Relaxed structures from a DFT study of the etch step (*O)3Si(OH) + H2O(g) → (*O)2Si(OH)2 + *OH (H2O breaking the Si-O back bond, with a neighbouring group of the surface as the proton's relay) on amorphous SiO2 with 4.1 OH per nm²

They can include metastable forms, forms that only their symmetry keeps from distorting, and reference structures, such as a clean host or a free molecule. Many lattices were held, and may come from another functional. Learned potentials proposed many of the starting structures, and made any amorphous part.

A slab (14 H, 61 O and 29 Si atoms), relaxed in r2SCAN+rVV10 with the first 34 atoms held:
104
Lattice="12.0481 0 0 -0.1842 12.0409 0 0 0 27.5" pbc="T T F"
H 6.495 8.504 6
H 1.397 2.37 6.221
H 5.891 4.253 6.189
H 11.44 11.547 6.235
O 0.269 11.591 6.618
O 0.771 2.226 6.933
O 8.161 3.645 7.092
H 10.633 4.226 7.212
Si 6.606 3.958 7.436
Si 6.571 8.685 7.449
Si 0.771 0.764 7.654
O 7.192 10.182 7.743
H 2.94 4.14 7.884
Si 9.444 3.98 8.027
O 5.941 2.668 8.148
O 7.549 7.546 8.092
O 5.076 8.57 8.086
O 2.237 0.405 8.21
O 6.488 5.182 8.481
O 9.145 0.083 8.704
O 11.695 0.874 8.784
O 9.067 5.368 8.81
O 3.884 10.753 8.875
O 9.703 2.679 8.951
Si 7.654 6.183 8.968
Si 7.948 10.878 9
Si 3.326 0.06 9.347
Si 10.2 1.178 9.301
Si 4.285 9.267 9.312
O 8.806 9.659 9.647
O 2.968 8.441 9.835
O 6.863 11.426 10.101
O 5.329 9.28 10.562
O 2.308 11.819 10.685
Si 3.005 4.294 9.333
O 3.003 5.89 9.473
O 4.473 1.164 9.662
Si 5.366 2.518 9.673
O 4.373 3.744 9.991
O 1.79 3.599 10.162
O 7.335 6.411 10.545
Si 2.852 7.025 10.582
O 6.525 2.644 10.818
O 10.347 1.061 10.899
Si 9.204 9.478 11.215
O 1.409 6.799 11.293
O 10.706 9.969 11.478
O 11.728 3.232 11.594
O 4.131 7.04 11.591
Si 1.297 3.306 11.681
O 9.007 7.965 11.722
Si 7.114 11.497 11.708
O 9.059 3.175 11.768
Si 10.442 2.317 11.913
Si 4.961 8.416 11.917
O 7.962 0.876 12.031
Si 7.608 2.447 12.018
Si 7.657 7.096 11.97
Si 2.007 0.286 12.136
O 8.203 10.383 12.098
O 1.967 1.92 12.226
O 0.322 11.801 12.34
O 6.411 8.016 12.479
O 1.669 4.573 12.657
O 5.862 11.334 12.718
Si 1.165 6.127 12.753
Si 11.475 10.541 12.775
O 3.983 9.27 12.871
O 7.922 6.098 13.216
O 11.691 6.183 13.335
O 0.327 9.302 13.291
O 2.739 11.623 13.27
O 10.644 1.768 13.42
O 7.185 2.8 13.533
O 1.976 7.139 13.749
O 10.441 11.14 13.888
Si 3.38 10.3 13.967
Si 1.203 8.453 14.363
Si 5.948 11.389 14.374
Si 10.305 0.579 14.488
H 9.756 3.199 14.5
O 8.729 0.729 14.836
Si 8.152 6.596 14.767
O 6.287 0.847 14.884
Si 7.561 1.943 14.917
Si 11.219 6.59 14.863
O 9.697 7.079 14.853
O 2.314 9.49 14.899
O 7.108 10.366 14.905
O 4.563 10.783 14.933
H 7.983 10.773 14.937
H 7.114 8.634 15.058
O 9.145 3.108 15.246
O 7.116 7.685 15.293
O 0.139 7.798 15.407
H 8.852 4.03 15.522
O 11.243 0.74 15.797
O 8.04 5.316 15.776
O 11.302 5.28 15.822
H 7.196 4.897 15.991
H 0.087 5.064 16.246
O 7.061 2.723 16.29
H 11.014 1.46 16.391
H 6.246 2.328 16.612

A slab (14 H, 61 O and 29 Si atoms), relaxed in r2SCAN+rVV10 with the first 34 atoms held:
104
Lattice="12.0481 0 0 -0.1842 12.0409 0 0 0 27.5" pbc="T T F"
H 6.495 8.504 6
H 1.397 2.37 6.221
H 5.891 4.253 6.189
H 11.44 11.547 6.235
O 0.269 11.591 6.618
O 0.771 2.226 6.933
O 8.161 3.645 7.092
H 10.633 4.226 7.212
Si 6.606 3.958 7.436
Si 6.571 8.685 7.449
Si 0.771 0.764 7.654
O 7.192 10.182 7.743
H 2.94 4.14 7.884
Si 9.444 3.98 8.027
O 5.941 2.668 8.148
O 7.549 7.546 8.092
O 5.076 8.57 8.086
O 2.237 0.405 8.21
O 6.488 5.182 8.481
O 9.145 0.083 8.704
O 11.695 0.874 8.784
O 9.067 5.368 8.81
O 3.884 10.753 8.875
O 9.703 2.679 8.951
Si 7.654 6.183 8.968
Si 7.948 10.878 9
Si 3.326 0.06 9.347
Si 10.2 1.178 9.301
Si 4.285 9.267 9.312
O 8.806 9.659 9.647
O 2.968 8.441 9.835
O 6.863 11.426 10.101
O 5.329 9.28 10.562
O 2.308 11.819 10.685
Si 2.953 4.255 9.356
O 2.972 5.855 9.494
Si 5.357 2.512 9.646
O 4.484 1.146 9.662
O 4.324 3.695 10.009
O 1.72 3.554 10.191
O 7.381 6.482 10.532
O 6.641 2.641 10.615
Si 2.875 7.015 10.585
O 10.245 1.02 10.906
Si 9.294 9.553 11.188
O 1.464 6.779 11.348
O 10.862 9.889 11.325
O 4.18 7.028 11.561
Si 1.293 3.218 11.733
Si 7.167 11.567 11.71
O 11.733 2.998 11.83
O 9.022 8.088 11.779
Si 5.001 8.399 11.913
Si 7.491 2.592 11.999
O 9.057 3.121 11.988
Si 7.717 7.144 11.963
O 8.445 10.634 12.043
Si 10.371 2.149 12.06
Si 2.076 0.258 12.161
O 7.717 1.003 12.21
O 2.063 1.882 12.267
O 0.381 11.769 12.33
O 6.448 8.017 12.498
Si 11.698 10.361 12.616
O 1.687 4.5 12.668
Si 1.209 6.053 12.776
O 5.995 11.146 12.757
O 4.024 9.22 12.898
O 0.673 9.176 12.994
O 6.622 3.309 13.125
O 8.065 6.074 13.099
O 11.718 6.116 13.305
O 2.816 11.585 13.283
O 10.401 1.4 13.511
O 2.025 6.998 13.843
H 6.983 3.844 13.858
O 10.707 10.728 13.851
Si 3.446 10.262 13.99
Si 1.285 8.397 14.289
Si 6.136 11.119 14.391
Si 10.681 0.141 14.528
H 9.221 2.449 14.7
Si 8.189 6.21 14.727
Si 11.338 6.472 14.872
O 2.36 9.445 14.902
O 7.196 9.973 14.867
O 4.665 10.742 14.94
O 6.807 0.489 15.027
H 8.114 10.276 14.951
O 9.756 6.525 15.052
H 7.21 8.254 15.101
O 0.042 7.904 15.222
O 7.645 4.805 15.298
O 11.998 0.464 15.409
O 7.235 7.319 15.369
O 9.155 11.981 15.427
O 8.668 2.438 15.497
H 8.17 4.051 15.618
H 0.08 1.352 15.75
Si 8.125 0.943 15.861
O 11.893 5.306 15.863
H 0.737 5.401 16.203
O 7.846 0.942 17.445
H 7.067 0.494 17.78

A slab (14 H, 61 O and 29 Si atoms), relaxed in r2SCAN+rVV10 with the first 34 atoms held:
104
Lattice="12.0481 0 0 -0.1842 12.0409 0 0 0 27.5" pbc="T T F"
H 6.495 8.504 6
H 1.397 2.37 6.221
H 5.891 4.253 6.189
H 11.44 11.547 6.235
O 0.269 11.591 6.618
O 0.771 2.226 6.933
O 8.161 3.645 7.092
H 10.633 4.226 7.212
Si 6.606 3.958 7.436
Si 6.571 8.685 7.449
Si 0.771 0.764 7.654
O 7.192 10.182 7.743
H 2.94 4.14 7.884
Si 9.444 3.98 8.027
O 5.941 2.668 8.148
O 7.549 7.546 8.092
O 5.076 8.57 8.086
O 2.237 0.405 8.21
O 6.488 5.182 8.481
O 9.145 0.083 8.704
O 11.695 0.874 8.784
O 9.067 5.368 8.81
O 3.884 10.753 8.875
O 9.703 2.679 8.951
Si 7.654 6.183 8.968
Si 7.948 10.878 9
Si 3.326 0.06 9.347
Si 10.2 1.178 9.301
Si 4.285 9.267 9.312
O 8.806 9.659 9.647
O 2.968 8.441 9.835
O 6.863 11.426 10.101
O 5.329 9.28 10.562
O 2.308 11.819 10.685
Si 3.011 4.295 9.33
O 3.005 5.891 9.461
O 4.473 1.165 9.662
Si 5.364 2.518 9.668
O 4.382 3.75 9.989
O 1.805 3.59 10.157
O 7.321 6.417 10.537
Si 2.851 7.02 10.574
O 6.532 2.636 10.805
O 10.351 1.089 10.902
Si 9.2 9.475 11.215
O 1.41 6.786 11.287
O 10.691 9.989 11.492
O 11.734 3.266 11.566
O 4.136 7.028 11.578
Si 1.303 3.305 11.675
O 9.003 7.96 11.713
Si 7.111 11.492 11.705
O 9.053 3.181 11.778
Si 10.457 2.348 11.925
Si 4.962 8.402 11.912
O 7.963 0.868 12.027
Si 7.616 2.441 11.998
Si 7.656 7.086 11.964
Si 2.017 0.28 12.144
O 8.185 10.366 12.105
O 1.96 1.914 12.224
O 0.342 11.779 12.367
O 6.41 8.003 12.489
O 1.7 4.566 12.652
O 5.87 11.333 12.734
Si 1.187 6.116 12.753
Si 11.445 10.559 12.802
O 3.972 9.259 12.853
O 7.936 6.054 13.172
O 0.258 9.295 13.331
O 2.774 11.625 13.269
O 10.719 1.802 13.412
O 11.722 6.128 13.361
O 7.134 2.766 13.514
O 1.977 7.159 13.731
O 10.398 11.195 13.883
Si 3.374 10.279 13.96
Si 1.184 8.45 14.365
Si 5.951 11.292 14.387
Si 10.322 0.658 14.491
H 8.028 10.464 14.568
Si 8.234 6.485 14.726
O 9.703 7.203 14.741
O 8.742 0.896 14.777
Si 7.41 1.834 14.838
Si 11.193 6.616 14.839
O 2.289 9.497 14.886
O 7.131 10.282 14.878
O 4.574 10.685 14.944
O 6.221 0.751 14.959
H 7.037 8.372 15.13
O 7.109 7.431 15.359
O 0.152 7.766 15.419
O 8.336 5.139 15.643
O 11.188 0.794 15.833
O 11.07 5.353 15.861
H 7.573 3.734 15.971
H 11.753 4.687 15.966
H 9.245 4.964 15.955
O 7.451 2.768 16.152
H 10.849 1.456 16.475
H 9.018 2.63 17.07
O 9.961 2.71 17.328
H 9.97 2.695 18.29

A slab (14 H, 61 O and 29 Si atoms), relaxed in r2SCAN+rVV10 with the first 34 atoms held:
104
Lattice="12.0481 0 0 -0.1842 12.0409 0 0 0 27.5" pbc="T T F"
H 6.495 8.504 6
H 1.397 2.37 6.221
H 5.891 4.253 6.189
H 11.44 11.547 6.235
O 0.269 11.591 6.618
O 0.771 2.226 6.933
O 8.161 3.645 7.092
H 10.633 4.226 7.212
Si 6.606 3.958 7.436
Si 6.571 8.685 7.449
Si 0.771 0.764 7.654
O 7.192 10.182 7.743
H 2.94 4.14 7.884
Si 9.444 3.98 8.027
O 5.941 2.668 8.148
O 7.549 7.546 8.092
O 5.076 8.57 8.086
O 2.237 0.405 8.21
O 6.488 5.182 8.481
O 9.145 0.083 8.704
O 11.695 0.874 8.784
O 9.067 5.368 8.81
O 3.884 10.753 8.875
O 9.703 2.679 8.951
Si 7.654 6.183 8.968
Si 7.948 10.878 9
Si 3.326 0.06 9.347
Si 10.2 1.178 9.301
Si 4.285 9.267 9.312
O 8.806 9.659 9.647
O 2.968 8.441 9.835
O 6.863 11.426 10.101
O 5.329 9.28 10.562
O 2.308 11.819 10.685
Si 3.011 4.295 9.331
O 3.003 5.891 9.463
O 4.473 1.164 9.663
Si 5.364 2.518 9.67
O 4.383 3.75 9.99
O 1.806 3.583 10.155
O 7.314 6.425 10.532
Si 2.85 7.02 10.578
O 6.529 2.627 10.812
O 10.342 1.087 10.903
Si 9.198 9.469 11.213
O 1.412 6.791 11.293
O 10.687 9.993 11.486
O 11.732 3.263 11.561
O 4.141 7.027 11.575
Si 1.302 3.312 11.675
O 9 7.959 11.711
Si 7.106 11.487 11.704
O 9.046 3.172 11.79
Si 10.455 2.351 11.92
Si 4.963 8.4 11.912
Si 7.607 2.437 12.012
Si 7.654 7.08 11.964
Si 2.016 0.284 12.14
O 7.953 0.861 12.053
O 8.191 10.369 12.109
O 1.957 1.916 12.226
O 0.336 11.789 12.367
O 6.412 8.005 12.492
O 1.698 4.571 12.644
O 5.86 11.31 12.72
Si 1.179 6.119 12.761
Si 11.456 10.55 12.788
O 3.967 9.256 12.851
O 7.933 6.029 13.147
O 0.278 9.301 13.316
O 2.76 11.624 13.274
O 10.729 1.79 13.406
O 11.717 6.161 13.351
O 7.131 2.764 13.531
O 1.986 7.161 13.731
O 10.418 11.185 13.895
Si 3.365 10.272 13.958
Si 1.18 8.439 14.365
H 7.981 10.329 14.411
Si 5.947 11.268 14.372
Si 10.309 0.651 14.463
Si 8.258 6.419 14.713
O 9.696 7.194 14.711
O 8.766 0.921 14.824
O 6.23 0.731 14.932
Si 7.405 1.829 14.851
Si 11.19 6.599 14.859
O 2.276 9.503 14.889
O 7.126 10.257 14.855
O 4.564 10.687 14.941
H 7.018 8.267 15.162
O 7.109 7.326 15.374
O 0.138 7.781 15.413
O 8.517 5.085 15.579
H 7.884 4.348 15.724
O 11.116 0.86 15.866
O 11.23 5.341 15.87
H 11.96 0.423 16.001
H 10.341 4.951 15.957
O 7.41 2.797 16.138
H 8.146 2.63 16.792
H 10.201 1.886 17.148
O 9.535 2.393 17.647
H 9.991 3.169 17.988

A slab (14 H, 61 O and 29 Si atoms), relaxed in r2SCAN+rVV10 with the first 34 atoms held:
104
Lattice="12.0481 0 0 -0.1842 12.0409 0 0 0 27.5" pbc="T T F"
H 6.495 8.504 6
H 1.397 2.37 6.221
H 5.891 4.253 6.189
H 11.44 11.547 6.235
O 0.269 11.591 6.618
O 0.771 2.226 6.933
O 8.161 3.645 7.092
H 10.633 4.226 7.212
Si 6.606 3.958 7.436
Si 6.571 8.685 7.449
Si 0.771 0.764 7.654
O 7.192 10.182 7.743
H 2.94 4.14 7.884
Si 9.444 3.98 8.027
O 5.941 2.668 8.148
O 7.549 7.546 8.092
O 5.076 8.57 8.086
O 2.237 0.405 8.21
O 6.488 5.182 8.481
O 9.145 0.083 8.704
O 11.695 0.874 8.784
O 9.067 5.368 8.81
O 3.884 10.753 8.875
O 9.703 2.679 8.951
Si 7.654 6.183 8.968
Si 7.948 10.878 9
Si 3.326 0.06 9.347
Si 10.2 1.178 9.301
Si 4.285 9.267 9.312
O 8.806 9.659 9.647
O 2.968 8.441 9.835
O 6.863 11.426 10.101
O 5.329 9.28 10.562
O 2.308 11.819 10.685
Si 3.012 4.295 9.33
O 3.006 5.892 9.459
O 4.473 1.165 9.662
Si 5.364 2.518 9.668
O 4.382 3.75 9.989
O 1.805 3.591 10.157
O 7.32 6.417 10.537
Si 2.851 7.02 10.573
O 6.532 2.636 10.805
O 10.35 1.088 10.902
Si 9.2 9.474 11.215
O 1.41 6.785 11.286
O 10.69 9.988 11.493
O 11.734 3.266 11.563
O 4.136 7.028 11.578
Si 1.302 3.305 11.674
O 9.002 7.96 11.713
Si 7.111 11.492 11.705
O 9.053 3.181 11.777
Si 10.457 2.348 11.924
Si 4.962 8.402 11.911
O 7.963 0.868 12.026
Si 7.616 2.441 11.997
Si 7.655 7.085 11.964
Si 2.016 0.28 12.143
O 8.185 10.366 12.105
O 1.96 1.914 12.223
O 0.341 11.78 12.365
O 6.409 8.003 12.489
O 1.698 4.566 12.652
O 5.87 11.334 12.734
Si 1.186 6.116 12.751
Si 11.445 10.56 12.802
O 3.973 9.259 12.853
O 7.933 6.054 13.173
O 0.259 9.297 13.332
O 2.772 11.624 13.27
O 10.72 1.803 13.411
O 11.72 6.13 13.356
O 7.136 2.767 13.514
O 1.976 7.159 13.728
O 10.399 11.196 13.883
Si 3.373 10.279 13.96
Si 1.184 8.449 14.365
Si 5.951 11.293 14.387
Si 10.324 0.659 14.491
H 8.028 10.465 14.571
Si 8.232 6.486 14.726
O 9.701 7.203 14.739
O 8.743 0.897 14.776
Si 7.411 1.836 14.838
Si 11.191 6.616 14.835
O 2.29 9.495 14.886
O 7.131 10.283 14.879
O 4.574 10.687 14.943
O 6.223 0.752 14.96
H 7.035 8.375 15.127
O 7.108 7.434 15.358
O 0.151 7.764 15.417
O 8.332 5.142 15.646
O 11.189 0.795 15.833
O 11.066 5.35 15.853
H 7.574 3.735 15.971
H 11.759 4.698 15.976
H 9.242 4.965 15.954
O 7.453 2.769 16.152
H 10.845 1.451 16.479
H 9.012 2.625 17.075
O 9.953 2.695 17.342
H 9.954 2.651 18.302

A slab (14 H, 61 O and 29 Si atoms), relaxed in r2SCAN+rVV10 with the first 34 atoms held:
104
Lattice="12.0481 0 0 -0.1842 12.0409 0 0 0 27.5" pbc="T T F"
H 6.495 8.504 6
H 1.397 2.37 6.221
H 5.891 4.253 6.189
H 11.44 11.547 6.235
O 0.269 11.591 6.618
O 0.771 2.226 6.933
O 8.161 3.645 7.092
H 10.633 4.226 7.212
Si 6.606 3.958 7.436
Si 6.571 8.685 7.449
Si 0.771 0.764 7.654
O 7.192 10.182 7.743
H 2.94 4.14 7.884
Si 9.444 3.98 8.027
O 5.941 2.668 8.148
O 7.549 7.546 8.092
O 5.076 8.57 8.086
O 2.237 0.405 8.21
O 6.488 5.182 8.481
O 9.145 0.083 8.704
O 11.695 0.874 8.784
O 9.067 5.368 8.81
O 3.884 10.753 8.875
O 9.703 2.679 8.951
Si 7.654 6.183 8.968
Si 7.948 10.878 9
Si 3.326 0.06 9.347
Si 10.2 1.178 9.301
Si 4.285 9.267 9.312
O 8.806 9.659 9.647
O 2.968 8.441 9.835
O 6.863 11.426 10.101
O 5.329 9.28 10.562
O 2.308 11.819 10.685
Si 3.008 4.294 9.329
O 2.998 5.891 9.457
O 4.472 1.165 9.662
Si 5.363 2.52 9.67
O 4.379 3.751 9.988
O 1.801 3.587 10.156
O 7.324 6.427 10.535
Si 2.851 7.019 10.572
O 6.521 2.638 10.818
O 10.338 1.085 10.903
Si 9.203 9.478 11.215
O 1.409 6.789 11.285
O 10.691 9.999 11.492
O 11.727 3.259 11.559
O 4.14 7.022 11.571
Si 1.296 3.302 11.672
O 9.007 7.967 11.719
Si 7.104 11.486 11.704
O 9.04 3.176 11.78
Si 10.446 2.348 11.922
Si 4.963 8.397 11.909
O 7.937 0.866 12.049
Si 7.603 2.442 12.014
Si 7.661 7.087 11.967
Si 2.017 0.279 12.144
O 8.193 10.375 12.106
O 1.959 1.913 12.224
O 0.34 11.784 12.369
O 6.41 8.002 12.489
O 1.688 4.565 12.648
Si 1.174 6.115 12.746
O 5.856 11.295 12.716
O 3.957 9.244 12.845
Si 11.449 10.56 12.803
O 7.949 6.046 13.158
O 11.708 6.14 13.345
O 0.26 9.293 13.323
O 2.771 11.617 13.269
O 10.709 1.802 13.409
O 7.14 2.767 13.539
O 1.969 7.148 13.731
O 10.413 11.193 13.9
Si 3.365 10.265 13.955
Si 1.175 8.442 14.362
Si 5.942 11.265 14.367
Si 10.326 0.659 14.488
H 8.025 10.454 14.544
Si 8.222 6.414 14.738
O 8.748 0.886 14.79
Si 7.404 1.802 14.844
O 9.709 7.088 14.816
O 6.2 0.735 14.909
Si 11.215 6.57 14.858
O 2.281 9.488 14.885
O 7.133 10.277 14.87
O 4.57 10.661 14.937
H 7.066 8.348 15.11
O 7.119 7.409 15.348
O 0.143 7.765 15.416
O 8.344 5.081 15.62
H 7.648 4.407 15.704
O 11.198 0.818 15.831
O 11.322 5.28 15.864
H 0.166 4.979 16.063
O 7.391 2.712 16.178
H 10.938 1.575 16.384
H 8.258 2.774 16.638
H 10.137 3.919 16.58
O 9.965 3.083 17.06
H 10.064 3.307 17.991

A slab (14 H, 61 O and 29 Si atoms), relaxed in r2SCAN+rVV10 with the first 34 atoms held:
104
Lattice="12.0481 0 0 -0.1842 12.0409 0 0 0 27.5" pbc="T T F"
H 6.495 8.504 6
H 1.397 2.37 6.221
H 5.891 4.253 6.189
H 11.44 11.547 6.235
O 0.269 11.591 6.618
O 0.771 2.226 6.933
O 8.161 3.645 7.092
H 10.633 4.226 7.212
Si 6.606 3.958 7.436
Si 6.571 8.685 7.449
Si 0.771 0.764 7.654
O 7.192 10.182 7.743
H 2.94 4.14 7.884
Si 9.444 3.98 8.027
O 5.941 2.668 8.148
O 7.549 7.546 8.092
O 5.076 8.57 8.086
O 2.237 0.405 8.21
O 6.488 5.182 8.481
O 9.145 0.083 8.704
O 11.695 0.874 8.784
O 9.067 5.368 8.81
O 3.884 10.753 8.875
O 9.703 2.679 8.951
Si 7.654 6.183 8.968
Si 7.948 10.878 9
Si 3.326 0.06 9.347
Si 10.2 1.178 9.301
Si 4.285 9.267 9.312
O 8.806 9.659 9.647
O 2.968 8.441 9.835
O 6.863 11.426 10.101
O 5.329 9.28 10.562
O 2.308 11.819 10.685
Si 2.963 4.271 9.351
O 2.988 5.868 9.491
Si 5.351 2.512 9.645
O 4.481 1.149 9.659
O 4.332 3.705 10.008
O 1.733 3.581 10.184
O 7.356 6.428 10.546
Si 2.869 7.021 10.588
O 6.606 2.641 10.66
O 10.276 1.045 10.903
Si 9.256 9.5 11.201
O 1.45 6.785 11.338
O 10.798 9.892 11.405
O 4.166 7.037 11.576
Si 1.279 3.253 11.718
O 9.019 8.005 11.735
Si 7.141 11.512 11.713
O 11.715 3.096 11.756
O 9.04 3.14 11.906
Si 4.985 8.414 11.917
Si 10.387 2.207 12.033
Si 7.54 2.501 11.971
Si 7.685 7.115 11.97
Si 2.04 0.268 12.149
O 8.329 10.491 12.073
O 7.829 0.929 12.16
O 2.019 1.897 12.248
O 0.357 11.762 12.312
O 6.439 8.034 12.48
O 1.693 4.524 12.672
Si 11.625 10.404 12.69
O 5.907 11.239 12.731
Si 1.218 6.083 12.783
O 4.005 9.246 12.888
O 0.582 9.201 13.089
O 7.968 6.108 13.197
O 6.737 3.052 13.259
O 2.785 11.612 13.277
O 11.748 6.149 13.359
O 10.482 1.509 13.477
O 2.061 7.043 13.811
O 10.656 10.861 13.91
Si 3.433 10.294 13.98
Si 1.303 8.413 14.319
Si 6.002 11.417 14.373
Si 10.719 0.321 14.549
O 6.242 0.935 14.774
Si 6.661 2.488 14.784
Si 8.202 6.543 14.764
Si 11.288 6.576 14.885
O 9.749 6.987 14.903
O 2.366 9.477 14.91
O 4.624 10.791 14.936
O 7.233 10.574 14.986
H 7.298 8.638 15.098
H 4.786 3.644 15.17
H 8.044 11.082 15.224
O 0.046 0.734 15.315
O 7.209 7.688 15.287
O 0.15 7.875 15.326
O 9.429 0.225 15.536
O 8.089 2.55 15.561
O 5.614 3.425 15.605
H 8.985 1.088 15.707
H 8.412 3.463 15.698
O 7.951 5.227 15.697
O 11.457 5.339 15.915
H 7.041 5.094 15.996
H 0.319 0.191 16.059
H 0.272 4.948 16.064

A slab (14 H, 61 O and 29 Si atoms), relaxed in r2SCAN+rVV10 with the first 34 atoms held:
104
Lattice="12.0481 0 0 -0.1842 12.0409 0 0 0 27.5" pbc="T T F"
H 6.495 8.504 6
H 1.397 2.37 6.221
H 5.891 4.253 6.189
H 11.44 11.547 6.235
O 0.269 11.591 6.618
O 0.771 2.226 6.933
O 8.161 3.645 7.092
H 10.633 4.226 7.212
Si 6.606 3.958 7.436
Si 6.571 8.685 7.449
Si 0.771 0.764 7.654
O 7.192 10.182 7.743
H 2.94 4.14 7.884
Si 9.444 3.98 8.027
O 5.941 2.668 8.148
O 7.549 7.546 8.092
O 5.076 8.57 8.086
O 2.237 0.405 8.21
O 6.488 5.182 8.481
O 9.145 0.083 8.704
O 11.695 0.874 8.784
O 9.067 5.368 8.81
O 3.884 10.753 8.875
O 9.703 2.679 8.951
Si 7.654 6.183 8.968
Si 7.948 10.878 9
Si 3.326 0.06 9.347
Si 10.2 1.178 9.301
Si 4.285 9.267 9.312
O 8.806 9.659 9.647
O 2.968 8.441 9.835
O 6.863 11.426 10.101
O 5.329 9.28 10.562
O 2.308 11.819 10.685
Si 2.962 4.271 9.35
O 2.983 5.868 9.492
Si 5.349 2.513 9.643
O 4.48 1.15 9.659
O 4.333 3.708 10.007
O 1.734 3.573 10.18
O 7.359 6.427 10.548
Si 2.867 7.021 10.59
O 6.608 2.64 10.651
O 10.276 1.05 10.904
Si 9.257 9.503 11.201
O 1.45 6.782 11.343
O 10.798 9.895 11.411
O 4.166 7.036 11.575
Si 1.283 3.251 11.717
O 9.019 8.008 11.738
Si 7.141 11.515 11.713
O 11.718 3.099 11.758
O 9.037 3.149 11.895
Si 4.983 8.415 11.918
Si 10.384 2.216 12.03
Si 7.539 2.505 11.962
Si 7.685 7.118 11.971
O 8.328 10.494 12.073
Si 2.041 0.264 12.15
O 7.827 0.934 12.159
O 2.018 1.894 12.252
O 0.356 11.763 12.309
O 6.436 8.032 12.481
O 1.708 4.52 12.667
Si 11.624 10.408 12.697
O 5.906 11.242 12.727
Si 1.226 6.075 12.789
O 4.004 9.247 12.887
O 0.576 9.204 13.1
O 6.728 3.062 13.242
O 7.972 6.119 13.205
O 2.787 11.608 13.277
O 11.748 6.123 13.355
O 10.464 1.531 13.482
O 2.054 7.046 13.815
O 10.649 10.876 13.908
Si 3.431 10.29 13.985
Si 1.3 8.415 14.329
Si 5.997 11.426 14.368
Si 10.719 0.33 14.547
O 6.212 0.949 14.76
Si 6.622 2.502 14.765
Si 8.206 6.557 14.769
Si 11.312 6.558 14.875
O 9.764 6.947 14.937
O 2.372 9.469 14.915
O 4.629 10.784 14.935
O 7.241 10.604 14.984
H 4.748 3.682 15.119
H 7.331 8.674 15.089
H 8.045 11.121 15.227
O 0.08 0.594 15.312
O 7.243 7.726 15.289
O 0.136 7.876 15.326
O 9.428 0.271 15.536
H 0.259 1.478 15.64
O 8.041 2.578 15.563
O 5.567 3.448 15.566
H 8.965 1.129 15.67
H 8.349 3.499 15.687
O 7.919 5.252 15.715
O 11.651 5.276 15.818
H 6.996 5.111 15.968
H 11.498 5.372 16.761

A slab (14 H, 61 O and 29 Si atoms), relaxed in r2SCAN+rVV10 with the first 34 atoms held:
104
Lattice="12.0481 0 0 -0.1842 12.0409 0 0 0 27.5" pbc="T T F"
H 6.495 8.504 6
H 1.397 2.37 6.221
H 5.891 4.253 6.189
H 11.44 11.547 6.235
O 0.269 11.591 6.618
O 0.771 2.226 6.933
O 8.161 3.645 7.092
H 10.633 4.226 7.212
Si 6.606 3.958 7.436
Si 6.571 8.685 7.449
Si 0.771 0.764 7.654
O 7.192 10.182 7.743
H 2.94 4.14 7.884
Si 9.444 3.98 8.027
O 5.941 2.668 8.148
O 7.549 7.546 8.092
O 5.076 8.57 8.086
O 2.237 0.405 8.21
O 6.488 5.182 8.481
O 9.145 0.083 8.704
O 11.695 0.874 8.784
O 9.067 5.368 8.81
O 3.884 10.753 8.875
O 9.703 2.679 8.951
Si 7.654 6.183 8.968
Si 7.948 10.878 9
Si 3.326 0.06 9.347
Si 10.2 1.178 9.301
Si 4.285 9.267 9.312
O 8.806 9.659 9.647
O 2.968 8.441 9.835
O 6.863 11.426 10.101
O 5.329 9.28 10.562
O 2.308 11.819 10.685
Si 2.962 4.273 9.35
O 2.987 5.871 9.489
Si 5.35 2.512 9.643
O 4.479 1.15 9.658
O 4.329 3.705 10.007
O 1.728 3.594 10.185
O 7.347 6.422 10.547
Si 2.87 7.022 10.587
O 6.608 2.636 10.65
O 10.278 1.057 10.905
Si 9.253 9.497 11.203
O 1.453 6.788 11.344
O 10.794 9.891 11.427
O 4.167 7.036 11.575
Si 1.273 3.265 11.718
O 9.008 7.999 11.727
Si 7.142 11.51 11.712
O 11.706 3.123 11.752
O 9.023 3.149 11.9
Si 4.983 8.416 11.917
Si 10.377 2.23 12.026
Si 7.525 2.501 11.973
Si 7.676 7.108 11.971
Si 2.04 0.275 12.146
O 8.333 10.494 12.073
O 7.82 0.929 12.161
O 2.007 1.904 12.239
O 0.359 11.766 12.32
O 6.432 8.027 12.49
O 1.698 4.53 12.679
Si 11.613 10.42 12.71
O 5.913 11.207 12.725
Si 1.241 6.092 12.795
O 3.99 9.25 12.874
O 0.565 9.212 13.114
O 6.701 3.055 13.242
O 7.966 6.1 13.202
O 2.795 11.628 13.273
O 11.777 6.153 13.398
O 10.48 1.549 13.476
O 2.084 7.067 13.807
O 10.647 10.9 13.927
Si 3.444 10.309 13.969
Si 1.334 8.436 14.321
Si 6.014 11.389 14.367
Si 10.688 0.365 14.556
O 6.244 0.902 14.743
Si 8.297 6.573 14.735
O 9.767 7.285 14.73
Si 6.525 2.485 14.763
Si 11.255 6.714 14.849
H 4.763 3.843 14.892
O 2.38 9.506 14.912
O 4.636 10.769 14.934
O 7.235 10.536 14.989
H 7.23 8.524 15.178
H 8.038 11.052 15.227
O 0.001 0.784 15.343
O 7.202 7.568 15.351
O 0.205 7.902 15.357
O 9.374 0.287 15.511
O 5.323 3.31 15.46
O 7.903 2.618 15.616
H 8.908 1.139 15.672
H 8.168 3.561 15.708
O 8.424 5.235 15.671
O 11.177 5.508 15.949
H 0.327 0.202 16.034
H 11.93 4.931 16.098
H 9.294 5.203 16.106
